Relaxed surfaces of Sr3ZrTi2N6 (Pmmn)

Miller indices refer to the conventional cell with roughly a = 11.9 Å, b = 4.0 Å, c = 7.8 Å. A slab's termination, or an adsorbate's site, needn't be the most stable one. Unless it was free, the lattice is the bulk crystal's, which may come from another functional.

A (001) slab with H added as an adsorbate (HN24Sr12Ti8Zr4, net moment 0.7 μB), relaxed in r2SCAN with the first 24 atoms held:
49
Lattice="7.889 0 0 0 11.7763 0 0 0 20.9342" pbc="T T F"
Sr 2.958 6.834 6.392
Sr 6.903 6.834 6.392
Sr 2.958 10.83 6.392
Sr 6.903 10.83 6.392
Sr 2.958 2.944 6.646
Sr 6.903 2.944 6.646
N 0.986 8.832 6.567
N 4.931 8.832 6.567
N 0.986 0.898 6.661
N 4.931 0.898 6.661
N 0.986 4.99 6.661
N 4.931 4.99 6.661
Ti 0.986 0.926 8.478
Ti 4.931 0.926 8.478
Ti 0.986 4.962 8.478
Ti 4.931 4.962 8.478
Zr 0.986 8.832 8.551
Zr 4.931 8.832 8.551
N 0.986 2.944 8.994
N 4.931 2.944 8.994
N 2.958 0.931 9.085
N 6.903 0.931 9.085
N 2.958 4.957 9.085
N 6.903 4.957 9.085
N 0.986 6.819 9.342
N 4.931 6.819 9.343
N 0.986 10.846 9.343
N 4.931 10.846 9.343
N 2.958 8.832 9.446
N 6.903 8.832 9.422
Zr 2.958 2.944 9.864
Zr 6.903 2.944 9.878
Ti 2.958 6.818 9.947
Ti 6.903 6.821 9.931
Ti 2.958 10.846 9.947
Ti 6.903 10.843 9.931
N 2.958 6.782 11.763
N 6.903 6.793 11.759
Sr 0.996 8.832 11.797
Sr 4.921 8.832 11.797
N 2.958 10.882 11.763
N 6.903 10.871 11.759
N 2.958 2.944 11.896
N 6.903 2.944 11.854
Sr 0.916 0.855 12.077
Sr 5.001 0.854 12.077
Sr 0.916 5.033 12.078
Sr 5.001 5.034 12.077
H 2.96 2.945 12.92
